Relaxed structures from a DFT study of an adlayer of CH2CHCH2 on Ni-terminated δ-Ni2Si(100) (axes b < a < c)

They can include metastable forms and reference structures, such as a clean host or a free molecule. Learned potentials proposed many of the starting structures, and made any amorphous part.

A slab (C12H20Ni48Si24), relaxed in rev-vdW-DF2 with the first 32 atoms held:
104
Lattice="10.2355 0 0 -0.551 10.2207 0 0 0 25" pbc="T T F"
Ni 0.311 1.679 6
Ni 7.85 4.234 6
Ni 5.154 6.789 6
Ni 2.457 9.344 6
Ni 4.737 0.949 6.646
Ni 2.041 3.504 6.646
Ni 9.58 6.059 6.646
Ni 6.883 8.614 6.646
Si 9.008 0.055 6.872
Si 6.311 2.61 6.872
Si 3.615 5.165 6.872
Si 0.918 7.72 6.872
Si 2.542 1.332 7.232
Si -0.155 3.887 7.232
Si 7.384 6.443 7.232
Si 4.687 8.998 7.232
Ni 8.507 2.226 7.459
Ni 5.81 4.782 7.459
Ni 3.114 7.337 7.459
Ni 0.417 9.892 7.459
Ni 6.777 0.401 8.104
Ni 4.081 2.956 8.104
Ni 1.384 5.511 8.104
Ni 8.923 8.067 8.104
Ni 0.762 2.154 8.508
Ni 8.3 4.709 8.508
Ni 5.604 7.264 8.508
Ni 2.907 9.819 8.508
Ni 9.268 0.329 9.154
Ni 6.571 2.884 9.154
Ni 3.874 5.439 9.154
Ni 1.178 7.994 9.154
Si 4.992 1.216 9.302
Si 2.295 3.771 9.302
Si 9.834 6.326 9.302
Si 7.138 8.881 9.302
Si 8.75 2.491 9.752
Si 6.053 5.046 9.752
Si 3.357 7.601 9.752
Si 0.66 10.157 9.752
Ni 2.785 1.584 9.916
Ni 0.088 4.14 9.916
Ni 7.627 6.695 9.916
Ni 4.93 9.25 9.916
Ni 7.225 0.871 10.578
Ni 4.528 3.426 10.578
Ni 1.831 5.981 10.578
Ni 9.37 8.536 10.578
Ni 0.275 1.667 11.085
Ni 7.814 4.222 11.085
Ni 5.117 6.777 11.085
Ni 2.421 9.332 11.085
Ni 4.713 0.901 11.521
Ni 2.017 3.456 11.521
Ni 9.556 6.012 11.521
Ni 6.859 8.567 11.521
Si 8.951 0.002 11.968
Si 6.255 2.557 11.968
Si 3.558 5.112 11.968
Si 0.862 7.667 11.968
Si 2.51 1.293 12.229
Si -0.187 3.849 12.229
Si 7.352 6.404 12.229
Si 4.655 8.959 12.229
Ni 8.446 2.195 12.518
Ni 5.75 4.75 12.518
Ni 3.053 7.305 12.518
Ni 0.357 9.861 12.518
Ni 6.744 0.341 12.945
Ni 4.047 2.896 12.945
Ni 1.351 5.451 12.945
Ni 8.889 8.006 12.945
C 8.207 2.133 14.54
C 5.51 4.687 14.54
C 2.813 7.242 14.54
C 0.117 9.798 14.54
H 0.06 0.445 14.804
C 7.682 0.799 14.776
H 7.598 3.001 14.804
C 4.985 3.354 14.776
H 4.901 5.555 14.804
C 2.288 5.909 14.776
H 2.205 8.111 14.804
C -0.408 8.464 14.776
H 8.473 0.068 14.921
C 6.381 0.269 14.933
H 9.242 2.252 14.887
H 5.776 2.623 14.921
C 3.684 2.824 14.933
H 6.545 4.807 14.887
H 3.079 5.178 14.921
C 0.987 5.379 14.933
H 3.849 7.362 14.887
H 0.383 7.733 14.921
C 8.526 7.935 14.933
H 1.153 9.917 14.886
H 5.499 0.869 15.144
H 2.802 3.424 15.144
H 0.105 5.98 15.144
H 7.644 8.535 15.144
H 3.616 1.798 15.307
H 0.918 4.353 15.307
H 8.458 6.909 15.308
H 5.762 9.463 15.307

A slab (C12H20Ni48Si24), relaxed in rev-vdW-DF2 with the first 32 atoms held:
104
Lattice="10.2355 0 0 -0.551 10.2207 0 0 0 25" pbc="T T F"
Ni 0.311 1.679 6
Ni 7.85 4.234 6
Ni 5.154 6.789 6
Ni 2.457 9.344 6
Ni 4.737 0.949 6.646
Ni 2.041 3.504 6.646
Ni 9.58 6.059 6.646
Ni 6.883 8.614 6.646
Si 9.008 0.055 6.872
Si 6.311 2.61 6.872
Si 3.615 5.165 6.872
Si 0.918 7.72 6.872
Si 2.542 1.332 7.232
Si -0.155 3.887 7.232
Si 7.384 6.443 7.232
Si 4.687 8.998 7.232
Ni 8.507 2.226 7.459
Ni 5.81 4.782 7.459
Ni 3.114 7.337 7.459
Ni 0.417 9.892 7.459
Ni 6.777 0.401 8.104
Ni 4.081 2.956 8.104
Ni 1.384 5.511 8.104
Ni 8.923 8.067 8.104
Ni 0.762 2.154 8.508
Ni 8.3 4.709 8.508
Ni 5.604 7.264 8.508
Ni 2.907 9.819 8.508
Ni 9.268 0.329 9.154
Ni 6.571 2.884 9.154
Ni 3.874 5.439 9.154
Ni 1.178 7.994 9.154
Si 4.992 1.215 9.302
Si 2.296 3.771 9.302
Si 9.835 6.326 9.302
Si 7.138 8.881 9.302
Si 8.751 2.491 9.752
Si 6.054 5.046 9.752
Si 3.357 7.601 9.752
Si 0.661 10.156 9.752
Ni 2.785 1.584 9.916
Ni 0.089 4.139 9.916
Ni 7.628 6.694 9.916
Ni 4.931 9.249 9.916
Ni 7.226 0.87 10.578
Ni 4.529 3.425 10.578
Ni 1.833 5.98 10.578
Ni 9.372 8.536 10.577
Ni 0.277 1.665 11.085
Ni 7.816 4.22 11.085
Ni 5.119 6.776 11.085
Ni 2.422 9.331 11.085
Ni 4.714 0.9 11.522
Ni 2.018 3.456 11.522
Ni 9.556 6.011 11.521
Ni 6.86 8.566 11.522
Si 8.954 0 11.967
Si 6.257 2.555 11.967
Si 3.56 5.11 11.967
Si 0.864 7.665 11.967
Si 2.51 1.293 12.23
Si -0.187 3.848 12.23
Si 7.352 6.403 12.229
Si 4.656 8.959 12.229
Ni 8.449 2.193 12.521
Ni 5.753 4.748 12.521
Ni 3.056 7.303 12.521
Ni 0.359 9.858 12.521
Ni 6.744 0.34 12.945
Ni 4.047 2.895 12.945
Ni 1.35 5.45 12.945
Ni 8.889 8.005 12.945
C 8.239 2.109 14.544
C 5.543 4.665 14.544
C 2.846 7.22 14.544
C 0.149 9.775 14.545
H 0.097 0.418 14.834
C 7.716 0.772 14.765
H 7.636 2.973 14.834
C 5.019 3.328 14.765
H 4.94 5.528 14.834
C 2.323 5.883 14.764
H 2.243 8.083 14.834
C -0.374 8.438 14.764
H 8.508 0.036 14.877
C 6.416 0.244 14.939
H 9.28 2.221 14.878
H 5.811 2.592 14.876
C 3.72 2.799 14.939
H 6.583 4.777 14.878
H 3.115 5.147 14.876
C 1.023 5.354 14.939
H 3.887 7.332 14.878
H 0.418 7.702 14.876
C 8.563 7.909 14.939
H 1.19 9.888 14.879
H 5.542 0.846 15.182
H 2.847 3.401 15.183
H 0.15 5.956 15.183
H 7.689 8.511 15.183
H 3.655 1.767 15.295
H 0.958 4.322 15.295
H 8.498 6.877 15.295
H 5.8 9.433 15.295

A slab (C12H20Ni48Si24), relaxed in rev-vdW-DF2 with the first 32 atoms held:
104
Lattice="10.2355 0 0 -0.551 10.2207 0 0 0 25" pbc="T T F"
Ni 0.311 1.679 6
Ni 7.85 4.234 6
Ni 5.154 6.789 6
Ni 2.457 9.344 6
Ni 4.737 0.949 6.646
Ni 2.041 3.504 6.646
Ni 9.58 6.059 6.646
Ni 6.883 8.614 6.646
Si 9.008 0.055 6.872
Si 6.311 2.61 6.872
Si 3.615 5.165 6.872
Si 0.918 7.72 6.872
Si 2.542 1.332 7.232
Si -0.155 3.887 7.232
Si 7.384 6.443 7.232
Si 4.687 8.998 7.232
Ni 8.507 2.226 7.459
Ni 5.81 4.782 7.459
Ni 3.114 7.337 7.459
Ni 0.417 9.892 7.459
Ni 6.777 0.401 8.104
Ni 4.081 2.956 8.104
Ni 1.384 5.511 8.104
Ni 8.923 8.067 8.104
Ni 0.762 2.154 8.508
Ni 8.3 4.709 8.508
Ni 5.604 7.264 8.508
Ni 2.907 9.819 8.508
Ni 9.268 0.329 9.154
Ni 6.571 2.884 9.154
Ni 3.874 5.439 9.154
Ni 1.178 7.994 9.154
Si 4.992 1.216 9.301
Si 2.295 3.771 9.301
Si 9.834 6.326 9.301
Si 7.137 8.882 9.301
Si 8.75 2.492 9.752
Si 6.053 5.047 9.752
Si 3.357 7.602 9.752
Si 0.66 10.157 9.752
Ni 2.785 1.585 9.915
Ni 0.088 4.141 9.915
Ni 7.627 6.696 9.915
Ni 4.931 9.251 9.915
Ni 7.224 0.872 10.577
Ni 4.527 3.427 10.577
Ni 1.831 5.982 10.577
Ni 9.369 8.538 10.577
Ni 0.276 1.671 11.085
Ni 7.815 4.226 11.084
Ni 5.118 6.781 11.084
Ni 2.422 9.336 11.085
Ni 4.715 0.904 11.521
Ni 2.018 3.459 11.521
Ni 9.557 6.014 11.521
Ni 6.86 8.57 11.521
Si 8.952 0.006 11.967
Si 6.255 2.561 11.967
Si 3.558 5.116 11.967
Si 0.862 7.671 11.967
Si 2.512 1.296 12.228
Si -0.184 3.852 12.228
Si 7.355 6.407 12.228
Si 4.658 8.962 12.228
Ni 8.446 2.199 12.516
Ni 5.75 4.755 12.516
Ni 3.053 7.31 12.516
Ni 0.356 9.865 12.516
Ni 6.747 0.345 12.947
Ni 4.05 2.9 12.947
Ni 1.353 5.455 12.947
Ni 8.892 8.011 12.947
C 8.183 2.154 14.536
C 5.486 4.71 14.536
C 2.789 7.265 14.536
C 0.093 9.819 14.536
H 0.031 0.47 14.778
C 7.657 0.823 14.785
H 7.571 3.025 14.778
C 4.961 3.379 14.785
H 4.874 5.581 14.778
C 2.264 5.934 14.785
H 2.177 8.136 14.778
C -0.433 8.489 14.785
C 6.355 0.293 14.929
H 9.214 2.28 14.894
C 3.659 2.848 14.929
H 6.518 4.836 14.893
C 0.962 5.403 14.929
H 3.821 7.391 14.894
C 8.5 7.958 14.929
H 1.124 9.946 14.894
H 8.447 0.097 14.957
H 5.751 2.652 14.957
H 3.054 5.207 14.957
H 0.357 7.762 14.957
H 5.467 0.893 15.112
H 2.77 3.448 15.112
H 0.074 6.002 15.112
H 7.612 8.558 15.112
H 3.587 1.827 15.318
H 0.89 4.382 15.318
H 8.429 6.937 15.318
H 5.732 9.493 15.318

A slab (C12H20Ni48Si24), relaxed in rev-vdW-DF2 with the first 32 atoms held:
104
Lattice="10.2355 0 0 -0.551 10.2207 0 0 0 25" pbc="T T F"
Ni 0.311 1.679 6
Ni 7.85 4.234 6
Ni 5.154 6.789 6
Ni 2.457 9.344 6
Ni 4.737 0.949 6.646
Ni 2.041 3.504 6.646
Ni 9.58 6.059 6.646
Ni 6.883 8.614 6.646
Si 9.008 0.055 6.872
Si 6.311 2.61 6.872
Si 3.615 5.165 6.872
Si 0.918 7.72 6.872
Si 2.542 1.332 7.232
Si -0.155 3.887 7.232
Si 7.384 6.443 7.232
Si 4.687 8.998 7.232
Ni 8.507 2.226 7.459
Ni 5.81 4.782 7.459
Ni 3.114 7.337 7.459
Ni 0.417 9.892 7.459
Ni 6.777 0.401 8.104
Ni 4.081 2.956 8.104
Ni 1.384 5.511 8.104
Ni 8.923 8.067 8.104
Ni 0.762 2.154 8.508
Ni 8.3 4.709 8.508
Ni 5.604 7.264 8.508
Ni 2.907 9.819 8.508
Ni 9.268 0.329 9.154
Ni 6.571 2.884 9.154
Ni 3.874 5.439 9.154
Ni 1.178 7.994 9.154
Si 4.999 1.209 9.314
Si 2.299 3.769 9.288
Si 9.832 6.331 9.299
Si 7.134 8.885 9.319
Si 6.046 5.047 9.745
Si 0.661 10.148 9.745
Si 8.759 2.5 9.751
Si 3.364 7.605 9.758
Ni 2.789 1.577 9.903
Ni 0.094 4.145 9.893
Ni 7.621 6.698 9.917
Ni 4.936 9.249 9.955
Ni 7.248 0.895 10.568
Ni 4.518 3.416 10.578
Ni 1.829 5.982 10.577
Ni 9.361 8.534 10.584
Ni 0.3 1.656 11.068
Ni 7.799 4.244 11.075
Ni 5.125 6.768 11.108
Ni 2.416 9.331 11.093
Ni 4.723 0.891 11.54
Ni 2.033 3.455 11.507
Ni 9.559 6.006 11.519
Ni 6.865 8.575 11.549
Si 6.263 2.559 11.942
Si 8.951 0.01 11.976
Si 3.564 5.119 11.962
Si 0.864 7.668 11.963
Si 2.511 1.277 12.206
Si -0.148 3.853 12.185
Si 7.347 6.387 12.225
Si 4.683 8.972 12.298
Ni 8.505 2.242 12.505
Ni 5.735 4.713 12.543
Ni 3.051 7.304 12.522
Ni 0.339 9.848 12.53
Ni 6.805 0.389 12.943
Ni 4.038 2.865 12.959
Ni 1.362 5.443 12.954
Ni 8.899 7.978 12.958
C 9.022 2.673 14.43
C 2.694 7.268 14.539
C -0.125 9.728 14.536
C 7.725 2.099 14.557
H 6.945 2.851 14.582
H 9.061 3.745 14.638
C 5.25 4.455 14.562
H 9.962 0.319 14.723
H 9.923 2.132 14.727
H 4.672 5.364 14.736
H 2.062 8.14 14.72
C 7.295 0.758 14.85
C 2.17 5.946 14.83
C 9.643 8.393 14.846
C 3.296 2.749 14.855
C 4.642 3.17 14.881
H 2.444 3.422 14.856
C 0.871 5.402 14.916
H 3.713 7.418 14.921
C 8.338 7.862 14.907
H 0.879 9.944 14.93
H 6.272 4.566 14.951
H -0.044 5.981 15.006
H 7.439 8.472 14.965
H 2.947 5.23 15.093
H 0.206 7.706 15.116
H 8.049 0.071 15.233
H 3.091 1.747 15.241
H 5.332 2.387 15.199
H 8.229 6.85 15.309
H 6.34 0.674 15.384
H 0.802 4.403 15.354

A slab (C15H25Ni48Si24), relaxed in rev-vdW-DF2 with the first 32 atoms held:
112
Lattice="10.2355 0 0 -0.551 10.2207 0 0 0 25" pbc="T T F"
Ni 0.311 1.679 6
Ni 7.85 4.234 6
Ni 5.154 6.789 6
Ni 2.457 9.344 6
Ni 4.737 0.949 6.646
Ni 2.041 3.504 6.646
Ni 9.58 6.059 6.646
Ni 6.883 8.614 6.646
Si 9.008 0.055 6.872
Si 6.311 2.61 6.872
Si 3.615 5.165 6.872
Si 0.918 7.72 6.872
Si 2.542 1.332 7.232
Si -0.155 3.887 7.232
Si 7.384 6.443 7.232
Si 4.687 8.998 7.232
Ni 8.507 2.226 7.459
Ni 5.81 4.782 7.459
Ni 3.114 7.337 7.459
Ni 0.417 9.892 7.459
Ni 6.777 0.401 8.104
Ni 4.081 2.956 8.104
Ni 1.384 5.511 8.104
Ni 8.923 8.067 8.104
Ni 0.762 2.154 8.508
Ni 8.3 4.709 8.508
Ni 5.604 7.264 8.508
Ni 2.907 9.819 8.508
Ni 9.268 0.329 9.154
Ni 6.571 2.884 9.154
Ni 3.874 5.439 9.154
Ni 1.178 7.994 9.154
Si 4.995 1.227 9.294
Si 2.281 3.775 9.307
Si 9.837 6.318 9.336
Si 7.15 8.882 9.316
Si 6.057 5.043 9.739
Si 0.659 10.155 9.741
Si 8.734 2.478 9.795
Si 3.361 7.604 9.755
Ni 2.791 1.594 9.905
Ni 7.635 6.696 9.927
Ni 4.94 9.261 9.864
Ni 0.072 4.13 9.976
Ni 7.205 0.83 10.608
Ni 4.534 3.429 10.593
Ni 1.836 5.995 10.569
Ni 9.375 8.543 10.597
Ni 0.348 1.683 11.026
Ni 7.815 4.279 11.07
Ni 5.153 6.769 11.054
Ni 2.431 9.367 11.059
Ni 4.725 0.934 11.517
Ni 2.027 3.494 11.544
Ni 6.856 8.556 11.545
Ni 9.576 6.011 11.581
Si 3.585 5.144 11.949
Si 6.254 2.578 12.013
Si 0.879 7.694 11.962
Si 8.377 10.183 12.034
Si 4.651 8.969 12.116
Si 2.512 1.339 12.21
Ni 8.462 2.161 12.259
Si 7.386 6.412 12.257
Si -0.101 3.903 12.366
Ni 5.766 4.766 12.529
Ni 3.096 7.351 12.454
Ni 0.374 9.903 12.503
Ni 4.033 2.942 12.978
Ni 1.434 5.555 12.958
Ni 8.911 8.034 12.981
Ni 6.661 0.338 13.079
H 8.947 2.09 13.96
C 9.546 3.058 14.026
H 0.263 2.671 14.433
C 5.486 4.704 14.542
H 8.389 4.864 14.512
C 2.996 7.34 14.477
H 3.85 9.454 14.495
C 0.255 9.959 14.52
C 4.621 10.216 14.528
H 4.799 1.004 14.625
C 2.445 6.031 14.745
C -0.175 8.593 14.724
H 0.12 0.537 14.815
C 4.902 3.402 14.828
H 4.92 5.606 14.777
H 4.046 7.421 14.792
H 0.647 7.89 14.781
H 2.415 8.212 14.79
H 6.511 4.776 14.909
H 3.214 5.279 14.878
H 1.28 10.156 14.861
C 7.457 0.665 15.031
C 3.568 2.953 14.953
C 8.826 3.968 14.968
C 1.143 5.555 14.967
C 8.787 8.05 14.994
C 5.92 9.89 14.975
H 5.663 2.651 15.055
H 2.714 3.613 15.072
H 6.178 8.834 15.091
H 7.187 1.702 15.233
H 0.299 6.188 15.223
H 8.475 0.402 15.308
H 7.978 8.687 15.33
H 3.409 1.968 15.401
H 1.061 4.55 15.382
H 8.747 7.029 15.385
C 8.705 3.771 16.284
H 9.146 2.902 16.78
H 8.172 4.482 16.92

A slab (C15H25Ni48Si24), relaxed in rev-vdW-DF2 with the first 32 atoms held:
112
Lattice="10.2355 0 0 -0.551 10.2207 0 0 0 25" pbc="T T F"
Ni 0.311 1.679 6
Ni 7.85 4.234 6
Ni 5.154 6.789 6
Ni 2.457 9.344 6
Ni 4.737 0.949 6.646
Ni 2.041 3.504 6.646
Ni 9.58 6.059 6.646
Ni 6.883 8.614 6.646
Si 9.008 0.055 6.872
Si 6.311 2.61 6.872
Si 3.615 5.165 6.872
Si 0.918 7.72 6.872
Si 2.542 1.332 7.232
Si -0.155 3.887 7.232
Si 7.384 6.443 7.232
Si 4.687 8.998 7.232
Ni 8.507 2.226 7.459
Ni 5.81 4.782 7.459
Ni 3.114 7.337 7.459
Ni 0.417 9.892 7.459
Ni 6.777 0.401 8.104
Ni 4.081 2.956 8.104
Ni 1.384 5.511 8.104
Ni 8.923 8.067 8.104
Ni 0.762 2.154 8.508
Ni 8.3 4.709 8.508
Ni 5.604 7.264 8.508
Ni 2.907 9.819 8.508
Ni 9.268 0.329 9.154
Ni 6.571 2.884 9.154
Ni 3.874 5.439 9.154
Ni 1.178 7.994 9.154
Si 4.991 1.224 9.277
Si 2.277 3.777 9.306
Si 9.837 6.316 9.331
Si 7.143 8.883 9.3
Si 6.06 5.039 9.732
Si 0.665 10.148 9.733
Si 8.746 2.481 9.794
Si 3.368 7.604 9.76
Ni 2.787 1.596 9.893
Ni 7.634 6.7 9.911
Ni 4.934 9.264 9.874
Ni 0.069 4.132 9.994
Ni 7.201 0.842 10.602
Ni 4.522 3.424 10.585
Ni 1.832 6 10.562
Ni 9.376 8.526 10.586
Ni 0.371 1.645 11.052
Ni 7.82 4.285 11.081
Ni 5.197 6.756 11.056
Ni 2.44 9.382 11.063
Ni 4.727 0.955 11.499
Ni 2.025 3.503 11.545
Ni 6.843 8.592 11.527
Ni 9.573 6.052 11.584
Si 3.59 5.142 11.929
Si 6.269 2.589 11.978
Si 0.9 7.705 11.976
Si 8.413 10.21 11.964
Si 2.506 1.321 12.197
Si 7.357 6.407 12.222
Si 4.675 9.021 12.154
Ni 8.48 2.173 12.258
Si -0.08 3.959 12.375
Ni 3.15 7.36 12.387
Ni 5.75 4.731 12.555
Ni 0.382 9.844 12.551
Ni 4.02 2.917 12.979
Ni 1.453 5.62 12.963
Ni 8.845 8.048 12.957
Ni 6.69 0.388 13.096
H 9.018 2.168 13.947
C 9.597 3.144 14.048
H 8.219 4.802 14.44
C 3.204 7.282 14.394
H 4.58 0.751 14.455
H 0.298 2.764 14.495
C 4.705 10.126 14.539
C 5.343 4.385 14.57
C 0.179 9.45 14.57
C 2.55 6.038 14.719
H 4.272 7.287 14.655
H 2.681 8.18 14.738
H 4.209 9.178 14.694
H 2.388 3.58 14.802
H 4.937 5.372 14.8
C 9.056 8.992 14.774
H 8.337 9.802 14.814
H 0.903 0.259 14.915
C 3.206 2.868 14.856
C 4.578 3.193 14.913
H 6.377 4.298 14.919
H 3.206 5.198 14.903
C 8.519 7.695 14.925
H 0.98 8.771 14.868
C 7.31 1.201 15.024
H 6.877 2.192 14.954
C 8.836 4.053 14.951
C 1.197 5.833 14.978
C 6.555 0.03 15.091
H 0.559 6.693 15.156
H 9.109 6.83 15.212
H 7.461 7.615 15.188
H 2.925 1.895 15.272
H 5.187 2.376 15.3
H 8.315 1.197 15.446
H 0.893 4.917 15.48
H 6.483 9.339 15.455
C 8.858 4.025 16.288
H 9.471 3.305 16.84
H 8.275 4.731 16.882

A slab (C18H30Ni48Si24), relaxed in rev-vdW-DF2 with the first 32 atoms held:
120
Lattice="10.2355 0 0 -0.551 10.2207 0 0 0 25" pbc="T T F"
Ni 0.311 1.679 6
Ni 7.85 4.234 6
Ni 5.154 6.789 6
Ni 2.457 9.344 6
Ni 4.737 0.949 6.646
Ni 2.041 3.504 6.646
Ni 9.58 6.059 6.646
Ni 6.883 8.614 6.646
Si 9.008 0.055 6.872
Si 6.311 2.61 6.872
Si 3.615 5.165 6.872
Si 0.918 7.72 6.872
Si 2.542 1.332 7.232
Si -0.155 3.887 7.232
Si 7.384 6.443 7.232
Si 4.687 8.998 7.232
Ni 8.507 2.226 7.459
Ni 5.81 4.782 7.459
Ni 3.114 7.337 7.459
Ni 0.417 9.892 7.459
Ni 6.777 0.401 8.104
Ni 4.081 2.956 8.104
Ni 1.384 5.511 8.104
Ni 8.923 8.067 8.104
Ni 0.762 2.154 8.508
Ni 8.3 4.709 8.508
Ni 5.604 7.264 8.508
Ni 2.907 9.819 8.508
Ni 9.268 0.329 9.154
Ni 6.571 2.884 9.154
Ni 3.874 5.439 9.154
Ni 1.178 7.994 9.154
Si 4.992 1.222 9.285
Si 2.271 3.78 9.32
Si 9.83 6.317 9.314
Si 7.148 8.879 9.305
Si 6.061 5.038 9.75
Si 0.671 10.15 9.728
Si 8.742 2.488 9.791
Si 3.38 7.596 9.752
Ni 2.782 1.594 9.875
Ni 7.646 6.712 9.944
Ni 4.942 9.262 9.869
Ni 0.061 4.141 10.005
Ni 7.208 0.834 10.6
Ni 4.483 3.394 10.564
Ni 1.822 5.997 10.555
Ni 9.406 8.569 10.623
Ni 0.35 1.641 11.023
Ni 2.478 9.371 11.019
Ni 7.855 4.307 11.103
Ni 5.209 6.78 11.071
Ni 4.726 0.941 11.516
Ni 6.888 8.582 11.546
Ni 1.963 3.512 11.565
Ni 9.569 6.133 11.569
Si 6.276 2.567 11.942
Si 3.551 5.142 11.902
Si 0.932 7.723 11.938
Si 8.97 0.013 11.98
Si 2.52 1.351 12.163
Si 4.71 9.004 12.153
Ni 8.482 2.191 12.293
Si 7.329 6.399 12.288
Si -0.172 4.035 12.426
Ni 5.697 4.689 12.412
Ni 3.149 7.365 12.399
Ni 0.469 9.887 12.534
Ni 3.993 2.914 12.998
Ni 1.428 5.639 12.964
Ni 6.733 0.36 13.088
Ni 8.889 8.229 13.081
H 9.384 2.002 13.881
C 9.802 3.032 14.112
C 7.857 6.487 14.163
H 0.626 2.792 14.281
H 8.184 5.453 14.345
H 8.873 6.971 14.332
C 1.654 0.207 14.376
C 5.303 4.411 14.438
C 3.118 7.333 14.41
H 4.658 0.718 14.48
H 2.727 0.129 14.551
H 4.855 5.388 14.621
C 0.35 9.247 14.615
C 4.795 10.104 14.588
H 1.204 1.142 14.707
H 6.355 4.397 14.738
H 4.173 7.28 14.701
H 2.663 8.276 14.717
H 6.823 2.243 14.821
H 2.429 3.673 14.817
C 2.415 6.122 14.757
H 6.058 7.572 14.79
H 0.905 8.338 14.818
H 4.332 9.145 14.787
C 9.183 9.213 14.842
C 7.328 1.291 14.923
C 3.226 2.943 14.913
C 4.596 3.241 14.914
C 1.049 5.878 14.949
H 8.703 10.187 14.882
H 3.07 5.295 15.014
C 6.65 0.086 15.092
H 0.325 6.675 15.099
C 6.882 6.968 15.18
H 8.325 1.367 15.341
H 5.213 2.454 15.346
H 8.144 3.876 15.313
H 2.945 2.022 15.421
C 9.167 3.497 15.374
H 0.782 4.957 15.457
H 6.65 9.452 15.486
H 8.804 8.51 15.591
C 6.955 6.73 16.495
C 9.714 3.402 16.593
H 0.486 3.005 16.745
H 7.77 6.14 16.925
H 6.198 7.108 17.184
H 9.175 3.731 17.483

A slab (C18H30Ni48Si24), relaxed in rev-vdW-DF2 with the first 32 atoms held:
120
Lattice="10.2355 0 0 -0.551 10.2207 0 0 0 25" pbc="T T F"
Ni 0.311 1.679 6
Ni 7.85 4.234 6
Ni 5.154 6.789 6
Ni 2.457 9.344 6
Ni 4.737 0.949 6.646
Ni 2.041 3.504 6.646
Ni 9.58 6.059 6.646
Ni 6.883 8.614 6.646
Si 9.008 0.055 6.872
Si 6.311 2.61 6.872
Si 3.615 5.165 6.872
Si 0.918 7.72 6.872
Si 2.542 1.332 7.232
Si -0.155 3.887 7.232
Si 7.384 6.443 7.232
Si 4.687 8.998 7.232
Ni 8.507 2.226 7.459
Ni 5.81 4.782 7.459
Ni 3.114 7.337 7.459
Ni 0.417 9.892 7.459
Ni 6.777 0.401 8.104
Ni 4.081 2.956 8.104
Ni 1.384 5.511 8.104
Ni 8.923 8.067 8.104
Ni 0.762 2.154 8.508
Ni 8.3 4.709 8.508
Ni 5.604 7.264 8.508
Ni 2.907 9.819 8.508
Ni 9.268 0.329 9.154
Ni 6.571 2.884 9.154
Ni 3.874 5.439 9.154
Ni 1.178 7.994 9.154
Si 9.819 6.333 9.309
Si 7.127 8.887 9.349
Si 4.985 1.207 9.401
Si 2.307 3.742 9.35
Si 8.747 2.497 9.738
Si 6.047 5.054 9.757
Si 3.359 7.58 9.782
Si 0.67 10.148 9.763
Ni 0.093 4.147 9.867
Ni 7.614 6.71 9.974
Ni 4.946 9.263 9.966
Ni 2.775 1.549 10.05
Ni 4.487 3.351 10.517
Ni 7.244 0.909 10.6
Ni 1.793 5.898 10.564
Ni 9.316 8.544 10.551
Ni 0.309 1.776 10.998
Ni 7.926 4.286 11.001
Ni 2.588 9.383 11.004
Ni 5.189 6.922 11.067
Ni 2.052 3.455 11.612
Ni 9.536 6.073 11.552
Ni 6.856 8.659 11.622
Ni 4.799 0.87 11.695
Si 0.856 7.694 11.873
Si 9.004 0.068 12
Si 6.296 2.606 12.03
Si 3.589 5.124 12.031
Ni 5.802 4.792 12.077
Ni 0.464 9.926 12.14
Si -0.121 3.936 12.169
Ni 3.036 7.309 12.24
Ni 8.559 2.314 12.449
Si 7.341 6.483 12.377
Si 2.679 1.363 12.453
Si 4.736 8.966 12.588
Ni 8.987 8.162 12.928
Ni 6.898 0.53 13.01
Ni 4.174 3.064 12.96
Ni 1.375 5.493 13.016
H 0.789 9.702 13.826
C 2.023 0.394 14.034
C 7.463 6.243 14.325
C 8.494 2.735 14.403
C 1.86 7.046 14.421
H 2.68 7.755 14.432
H 2.359 10.11 14.444
H 7.661 5.183 14.51
H 4.601 7.234 14.536
C 4.81 8.316 14.484
H 0.565 1.891 14.611
H 7.667 3.425 14.572
H 0.899 7.522 14.61
H 5.901 8.409 14.581
C 8.208 1.359 14.675
C 8.652 7.069 14.668
H 9.068 0.699 14.804
H 9.443 3.121 14.774
C 2.101 5.714 14.848
H 6.538 6.526 14.837
H 9.571 6.516 14.819
C 4.104 2.96 14.949
C 1.06 4.767 14.94
H 3.138 5.385 14.943
C 6.932 0.846 14.993
C 1.292 1.201 15.039
H 4.372 1.894 15.017
C 8.662 8.425 14.958
H 7.726 8.957 15.108
H 1.327 3.74 15.178
H 0.056 5.058 15.25
H 6.156 1.558 15.273
H 3.081 3.074 15.319
H 6.102 3.719 15.399
H 9.542 8.88 15.423
C 4.168 9.043 15.613
H 4.159 10.135 15.559
H 6.35 10.135 15.557
C 5.047 3.82 15.665
C 1.439 1.129 16.367
C 4.757 4.703 16.643
C 3.647 8.465 16.704
H 2.159 0.451 16.829
H 3.633 7.38 16.829
H 0.848 1.76 17.036
H 3.739 4.836 17.016
H 5.542 5.287 17.127
H 3.23 9.063 17.517
